Relaxed structures from a DFT study of Al on Ti's site in a stack of monoclinic HfO2(001) between Ti3AlC(001) electrodes

They can include metastable forms and reference structures, such as a clean host or a free molecule. Learned potentials proposed many of the starting structures, and made any amorphous part.

A periodic cell (Al25C16Hf60O120Ti55, net moment 2.2 μB), relaxed in r2SCAN:
276
Lattice="11.465 0 0 0.1213 11.555 0 -0.1703 -0.0264 27.0617" pbc="T T T"
Al 5.225 0.018 0.027
Al 10.962 0.025 0.049
Ti 5.591 3.102 0.011
Ti 2.542 6.057 0.042
Al 8.331 8.822 0.012
Al 8.253 3.075 0.243
Al 5.393 5.78 0.211
Al 2.497 8.802 0.175
Ti 1.048 1.583 1.83
Ti 3.876 1.544 1.878
Ti 1.046 4.427 1.903
Ti 9.687 7.294 1.937
Ti 6.822 10.211 1.852
C 2.414 0.105 1.977
C 8.161 0.089 2.044
Ti 6.73 1.525 2.044
Ti 3.863 4.379 2.026
Ti 1.039 7.283 2.05
Ti 6.874 7.366 1.981
C 5.383 8.749 1.998
C 11.123 8.756 2.015
Ti 1.057 10.244 2.045
Ti 3.974 10.211 2.031
Ti 9.658 10.164 1.956
Ti 9.652 1.493 2.055
C 5.331 2.984 2.095
C 11.064 2.977 2.063
C 2.489 5.867 2.109
C 8.237 5.872 2.073
Ti 3.962 7.282 2.129
Ti 6.769 4.454 2.236
Ti 9.677 4.45 2.154
Al 5.283 0.085 4.121
Al 11.011 0.062 4.117
Ti 2.432 0.19 4.084
Al 2.448 2.972 4.145
Ti 11.038 8.715 4.122
Al 2.472 8.755 4.127
Ti 5.482 8.816 4.107
Ti 8.248 11.542 4.125
Ti 5.224 2.915 4.176
Al 8.216 2.943 4.173
Ti 11.17 2.982 4.166
Ti 2.414 5.774 4.181
Al 5.346 5.881 4.174
Al 11.094 5.881 4.182
Ti 8.27 5.963 4.2
Al 8.28 8.764 4.152
Ti 0.984 10.167 6.142
C 8.182 0.015 6.199
C 2.38 0.056 6.181
Ti 9.664 1.44 6.199
Ti 6.732 1.491 6.231
Ti 6.763 4.448 6.184
Ti 9.658 4.432 6.247
Ti 3.933 7.302 6.163
C 5.373 8.748 6.187
Ti 3.956 10.21 6.175
Ti 1.051 1.567 6.316
C 5.327 2.968 6.269
C 11.051 2.966 6.268
Ti 3.84 4.402 6.278
C 2.434 5.922 6.287
Ti 0.949 7.366 6.326
Ti 6.872 7.373 6.295
Ti 6.765 10.23 6.347
Ti 3.877 1.49 6.351
Ti 1.024 4.44 6.447
C 8.233 5.882 6.361
Ti 9.752 7.29 6.367
Ti 9.68 10.063 6.451
Al 8.222 2.931 8.052
Al 5.364 5.847 8.133
Al 2.507 8.868 8.06
Ti 2.261 0.004 8.302
Al 5.241 0.052 8.325
Ti 8.169 0.208 8.286
Al 2.546 3.042 8.295
Ti 5.303 3.159 8.329
Al 11.042 5.796 8.262
Ti 5.302 8.6 8.265
Al 8.255 8.684 8.296
Al 11.117 11.497 8.269
Ti 11.06 2.701 8.402
Ti 2.634 6.132 8.439
Al 11.125 8.803 8.398
Ti 8.25 5.517 8.546
C 9.509 10.208 8.91
O 3.599 3.202 9.897
O 2.496 0.763 10.023
O 10.299 5.829 9.961
O 5.844 8.332 10.115
O 11.379 8.428 10.143
O 7.987 0.887 10.172
O 0.267 2.383 10.347
O 5.262 11.494 10.284
O 7.597 4.826 10.522
O 2.616 6.733 10.465
Hf 6.456 6.452 10.87
Hf 1.885 8.54 10.867
Hf 4.073 1.571 11.034
Hf 10.98 4.126 10.961
Hf 8.949 10.878 10.966
Hf 7.792 2.811 11.121
Hf 0.884 0.648 11.247
Hf 3.238 4.943 11.199
Hf 10.214 7.336 11.375
Hf 5.477 9.806 11.376
O 5.842 2.528 11.499
O 8.188 7.293 11.594
O 10.415 0.158 11.72
O 1.264 4.707 11.704
O 3.543 9.398 11.699
O 5.128 5.396 12.076
O 9.651 3.131 12.159
O 7.416 10.073 12.166
O 2.774 0.774 12.446
O 0.61 7.636 12.411
O 3.563 3.185 12.548
O 1.279 10.194 12.465
O 10.452 5.603 12.59
O 5.894 7.87 12.629
O 8.123 1.009 12.668
O 9.764 8.792 12.86
O 0.51 1.686 13.053
O 7.414 3.865 13.058
O 2.913 6.071 13.133
O 5.152 10.855 13.162
Hf 5.445 3.567 13.439
Hf 9.984 1.255 13.512
Hf 7.768 8.225 13.464
Hf 3.119 10.472 13.527
Hf 0.923 5.846 13.555
Hf 6.832 -0.007 13.907
Hf 9.111 4.564 13.884
Hf 4.582 6.871 13.909
Hf 0.049 9.198 13.891
Hf 2.261 2.238 13.978
O 5.829 1.751 14.247
O 1.326 4.023 14.334
O 8.26 6.418 14.253
O 3.619 8.641 14.294
O 10.61 11.022 14.326
O 10.029 2.899 14.849
O 5.496 5.179 14.823
O 7.832 9.831 14.837
O 0.951 7.485 14.944
O 3.137 0.525 14.973
O 8.509 0.814 15.201
O 3.929 3.132 15.17
O 10.853 5.439 15.179
O 6.302 7.764 15.188
O 1.692 10.049 15.16
O 8.101 4.284 15.713
O 10.38 8.829 15.654
O 1.179 1.921 15.781
O 3.608 6.588 15.809
O 5.953 11.237 15.794
Hf 4.815 1.435 16.129
Hf 0.257 3.751 16.135
Hf 7.173 6.083 16.119
Hf 2.61 8.352 16.15
Hf 9.513 10.675 16.115
Hf 8.564 2.461 16.525
Hf 4.004 4.74 16.547
Hf 10.914 7.066 16.547
Hf 6.345 9.392 16.542
Hf 1.668 0.113 16.585
O 6.554 2.188 16.887
O 1.995 4.487 16.905
O 4.339 9.13 16.9
O 11.245 11.322 16.95
O 8.903 6.731 16.953
O 10.445 2.718 17.475
O 5.902 5.047 17.499
O 1.341 7.332 17.539
O 8.241 9.655 17.504
O 3.568 0.407 17.551
O 8.849 0.57 17.778
O 4.28 2.864 17.772
O 11.196 5.191 17.803
O 6.638 7.503 17.801
O 2.08 9.793 17.828
O 8.187 3.508 18.349
O 1.289 1.111 18.409
O 3.645 5.696 18.442
O 10.536 8.132 18.353
O 5.975 10.351 18.418
Hf 10.736 0.835 18.745
Hf 6.182 3.166 18.728
Hf 1.631 5.456 18.767
Hf 8.527 7.791 18.773
Hf 3.976 10.083 18.783
Hf 3.032 1.824 19.183
Hf 9.906 4.189 19.161
Hf 5.376 6.481 19.187
Hf 0.798 8.765 19.202
Hf 7.712 11.096 19.171
O 6.654 1.352 19.528
O 2.021 3.587 19.504
O 4.368 8.241 19.538
O 11.376 10.594 19.617
O 9.075 6.04 19.67
O 10.786 2.504 20.044
O 1.69 7.086 20.138
O 8.6 9.415 20.149
O 3.919 0.142 20.15
O 6.294 4.783 20.157
O 4.709 2.744 20.347
O 9.273 0.413 20.37
O 0.156 5.032 20.449
O 7.04 7.361 20.412
O 2.479 9.648 20.535
O 8.806 3.855 20.95
O 11.162 8.417 21.009
O 6.667 10.812 21.007
O 1.979 1.486 21.073
O 4.385 6.183 21.06
Hf 5.549 1.016 21.337
Hf 1.016 3.307 21.339
Hf 7.933 5.663 21.437
Hf 3.415 7.947 21.435
Hf 10.303 10.289 21.401
Hf 9.247 2.052 21.722
Hf 4.867 4.33 21.793
Hf 0.244 6.644 21.824
Hf 7.118 9.002 21.828
Hf 2.48 11.229 21.918
O 2.814 3.954 22.111
O 7.292 1.644 22.229
O 5.105 8.744 22.205
O 0.522 10.9 22.374
O 11.14 2.291 22.521
O 9.739 5.964 22.503
O 2.115 6.864 22.672
O 4.253 0.037 22.782
O 6.688 4.647 22.828
O 9.077 9.227 22.765
O 9.567 0.231 22.944
O 5.04 2.458 22.896
O 7.433 7.199 22.968
O 0.554 4.726 23.13
O 2.853 9.342 23.288
O 8.86 3.147 23.58
O 11.327 7.76 23.616
O 4.436 5.309 23.668
O 6.789 10.076 23.677
O 1.942 0.712 23.858
Hf 2.493 4.87 23.93
Hf -0.062 0.841 23.969
Hf 6.976 2.539 24.096
Hf 9.312 7.368 24.058
Hf 4.807 9.792 24.11
Hf 3.775 1.581 24.322
Hf 10.328 4.279 24.278
Hf 6.131 6.184 24.426
Hf 8.656 10.669 24.383
Hf 1.62 8.142 24.493
O 5.314 7.98 24.871
O 7.621 0.81 24.964
O 2.644 3.195 25.023
O 8.147 5.99 25.032
O 11.129 2.58 25.07
O 2.223 6.385 25.177
O 5.349 2.36 25.314
O 10.584 11.211 25.303
O 9.031 8.847 25.422
O 4.278 11.446 25.415
Ti 5.125 8.486 26.91
Ti 2.491 11.429 26.943
Ti 7.864 0.357 27.001
Al 2.374 3.017 26.955
Ti 10.835 3.007 26.971
Ti 7.945 5.663 26.984
Al 10.845 5.795 26.957
Ti 10.986 8.708 26.973

A periodic cell (Al25C16Hf60O120Ti55, net moment 2.6 μB), relaxed in r2SCAN:
276
Lattice="11.465 0 0 0.1213 11.555 0 -0.1703 -0.0264 27.0617" pbc="T T T"
Al 5.283 0.01 0.019
Al 11.015 0.016 0.043
Ti 5.642 3.091 0.01
Ti 2.597 6.055 0.034
Al 8.389 8.817 0.021
Al 8.306 3.066 0.247
Al 5.463 5.77 0.203
Al 2.566 8.794 0.174
Ti 1.1 1.567 1.819
Ti 3.932 1.546 1.873
Ti 1.117 4.413 1.926
Ti 6.888 10.203 1.858
C 2.481 0.101 1.97
Ti 6.781 1.504 2.043
C 11.125 2.971 2.046
Ti 3.937 4.379 2.021
Ti 9.749 7.288 1.959
Ti 6.936 7.353 1.978
C 5.453 8.743 2.004
C 11.189 8.751 1.999
Ti 1.133 10.231 2.044
Ti 4.051 10.213 2.03
Ti 9.728 10.163 1.961
C 8.224 0.08 2.053
Ti 9.703 1.496 2.055
C 5.394 2.974 2.1
C 2.558 5.862 2.091
C 8.3 5.863 2.053
Ti 1.109 7.277 2.075
Ti 4.03 7.279 2.122
Ti 6.84 4.438 2.228
Ti 9.74 4.444 2.178
Al 5.364 0.073 4.133
Al 11.088 0.06 4.105
Ti 2.509 0.189 4.08
Ti 11.23 2.923 4.141
Al 2.525 2.967 4.141
Al 11.16 5.88 4.106
Al 2.573 8.765 4.12
Ti 5.568 8.8 4.119
Ti 11.118 8.764 4.096
Ti 8.308 11.532 4.136
Ti 5.303 2.898 4.186
Al 8.266 2.928 4.178
Ti 2.555 5.779 4.162
Al 5.422 5.872 4.17
Ti 8.27 5.95 4.184
Al 8.349 8.741 4.154
Ti 1.092 10.173 6.119
C 8.293 0.007 6.226
C 2.467 0.056 6.174
Ti 9.719 1.456 6.183
Ti 6.835 4.415 6.216
Ti 9.746 4.46 6.225
C 11.147 5.928 6.17
Ti 4.041 7.316 6.174
C 5.475 8.771 6.203
Ti 4.074 10.235 6.193
Ti 6.784 1.423 6.288
Ti 1.11 1.549 6.311
C 5.411 2.94 6.281
C 11.124 2.955 6.26
Ti 3.942 4.392 6.277
C 2.568 5.911 6.29
Ti 1.106 7.344 6.272
Ti 6.91 7.342 6.343
Ti 9.82 10.055 6.303
Ti 3.928 1.509 6.363
Ti 1.101 4.455 6.353
C 8.268 5.87 6.372
Ti 9.712 7.324 6.44
Ti 6.951 10.155 6.434
Al 8.302 2.92 8.061
Al 5.408 5.834 8.149
Al 2.617 8.885 8.06
Al 11.177 11.508 8.228
Ti 2.333 0.025 8.294
Al 5.305 0.041 8.343
Ti 8.248 0.223 8.345
Al 2.594 3.057 8.287
Ti 5.361 3.144 8.343
Al 11.114 5.796 8.265
Ti 5.384 8.592 8.287
Al 11.331 8.757 8.27
Ti 11.115 2.721 8.394
Ti 2.68 6.155 8.453
Ti 8.292 5.5 8.572
Al 8.466 8.896 8.579
O 3.574 3.196 9.912
O 10.268 5.895 9.948
O 2.47 0.735 10.037
O 11.368 8.639 10.077
O 7.979 0.886 10.195
O 5.776 8.281 10.152
O 0.242 2.437 10.343
O 5.251 11.501 10.286
O 7.565 4.807 10.501
O 2.578 6.739 10.453
Hf 6.416 6.435 10.908
Hf 1.842 8.547 10.87
Hf 10.901 4.186 10.959
Hf 4.036 1.563 11.052
Hf 7.765 2.803 11.122
Hf 8.866 10.856 11.082
Hf 0.815 0.693 11.226
Hf 3.183 4.943 11.208
Hf 10.088 7.506 11.229
Hf 5.429 9.801 11.375
O 5.809 2.526 11.496
O 10.379 0.144 11.737
O 1.204 4.717 11.689
O 8.112 7.189 11.705
O 3.493 9.415 11.691
O 9.606 3.121 12.149
O 5.075 5.391 12.09
O 7.321 10.074 12.238
O 0.505 7.66 12.33
O 2.707 0.799 12.45
O 1.236 10.2 12.458
O 3.525 3.196 12.554
O 10.375 5.621 12.568
O 8.083 0.968 12.669
O 5.83 7.876 12.656
O 9.684 8.86 12.823
O 0.456 1.708 13.045
O 7.373 3.877 13.052
O 2.841 6.109 13.105
O 5.079 10.897 13.14
Hf 5.408 3.574 13.445
Hf 9.942 1.265 13.518
Hf 0.83 5.872 13.513
Hf 7.705 8.212 13.494
Hf 3.06 10.493 13.522
Hf 9.071 4.589 13.874
Hf 4.51 6.875 13.913
Hf 11.45 9.213 13.861
Hf 6.888 11.539 13.925
Hf 2.206 2.262 13.976
O 5.792 1.762 14.255
O 1.275 4.054 14.321
O 8.227 6.43 14.307
O 3.575 8.662 14.293
O 10.572 11.038 14.337
O 9.983 2.917 14.843
O 5.443 5.187 14.827
O 0.893 7.511 14.898
O 7.781 9.837 14.867
O 3.086 0.542 14.973
O 8.465 0.825 15.204
O 3.882 3.14 15.173
O 10.803 5.458 15.171
O 6.253 7.767 15.205
O 1.638 10.064 15.156
O 10.319 8.835 15.634
O 8.049 4.287 15.714
O 1.125 1.936 15.774
O 3.543 6.594 15.8
O 5.886 11.236 15.794
Hf 4.767 1.447 16.131
Hf 0.214 3.771 16.124
Hf 7.136 6.087 16.132
Hf 2.562 8.371 16.138
Hf 9.468 10.686 16.117
Hf 8.522 2.474 16.521
Hf 3.962 4.751 16.545
Hf 10.867 7.084 16.532
Hf 1.624 0.128 16.58
Hf 6.304 9.395 16.552
O 6.512 2.187 16.893
O 1.956 4.488 16.905
O 4.294 9.125 16.908
O 8.867 6.733 16.971
O 11.206 11.326 16.953
O 10.404 2.729 17.469
O 5.858 5.051 17.506
O 1.294 7.343 17.518
O 8.202 9.662 17.516
O 3.527 0.414 17.552
O 8.812 0.577 17.78
O 4.241 2.873 17.774
O 11.158 5.203 17.797
O 6.603 7.511 17.813
O 2.04 9.805 17.826
O 8.149 3.519 18.349
O 10.5 8.153 18.344
O 1.252 1.129 18.404
O 3.606 5.716 18.436
O 5.936 10.364 18.42
Hf 10.701 0.845 18.74
Hf 6.146 3.171 18.729
Hf 1.594 5.463 18.759
Hf 8.495 7.801 18.778
Hf 3.938 10.09 18.784
Hf 2.998 1.831 19.182
Hf 9.872 4.197 19.153
Hf 5.34 6.485 19.19
Hf 0.762 8.775 19.194
Hf 7.68 11.101 19.172
O 6.626 1.36 19.534
O 1.994 3.599 19.506
O 4.344 8.252 19.547
O 11.355 10.608 19.62
O 9.052 6.05 19.675
O 10.756 2.516 20.037
O 1.66 7.098 20.127
O 3.891 0.151 20.153
O 6.266 4.791 20.161
O 8.572 9.425 20.155
O 9.247 0.42 20.369
O 4.68 2.753 20.35
O 0.13 5.04 20.446
O 7.014 7.367 20.421
O 2.455 9.657 20.538
O 8.781 3.862 20.948
O 11.134 8.426 21.003
O 6.635 10.815 21.009
O 1.956 1.495 21.074
O 4.355 6.187 21.061
Hf 5.524 1.021 21.336
Hf 0.99 3.317 21.339
Hf 7.916 5.67 21.434
Hf 3.393 7.956 21.436
Hf 10.288 10.302 21.4
Hf 9.232 2.059 21.717
Hf 4.846 4.337 21.795
Hf 0.225 6.652 21.813
Hf 7.096 9.009 21.828
Hf 2.462 11.24 21.92
O 2.79 3.962 22.112
O 7.275 1.64 22.23
O 5.086 8.742 22.214
O 0.508 10.907 22.382
O 11.128 2.276 22.503
O 9.726 5.979 22.494
O 2.094 6.862 22.666
O 4.236 0.038 22.788
O 6.675 4.647 22.827
O 9.059 9.233 22.761
O 9.552 0.236 22.943
O 5.024 2.464 22.898
O 7.42 7.205 22.979
O 0.518 4.731 23.145
O 2.839 9.339 23.295
O 8.851 3.152 23.574
O 11.318 7.776 23.604
O 4.428 5.314 23.674
O 6.774 10.087 23.678
O 1.931 0.724 23.867
Hf 2.47 4.873 23.924
Hf -0.075 0.862 23.972
Hf 9.31 7.392 24.039
Hf 6.971 2.534 24.086
Hf 4.797 9.779 24.117
Hf 3.771 1.581 24.327
Hf 10.269 4.33 24.308
Hf 6.145 6.162 24.422
Hf 8.644 10.675 24.377
Hf 1.612 8.139 24.494
O 5.344 7.971 24.875
O 7.63 0.818 24.974
O 2.656 3.207 25.028
O 8.222 5.918 24.982
O 11.111 2.619 25.055
O 2.262 6.397 25.173
O 5.357 2.348 25.317
O 10.565 11.236 25.308
O 9.029 8.851 25.413
O 4.286 11.445 25.422
Ti 5.192 8.481 26.909
Ti 2.551 11.419 26.931
Ti 7.922 0.348 27.005
Al 2.421 3.019 26.956
Ti 10.88 3.016 26.967
Ti 8.029 5.645 26.963
Al 10.915 5.803 26.99
Ti 11.053 8.691 26.976
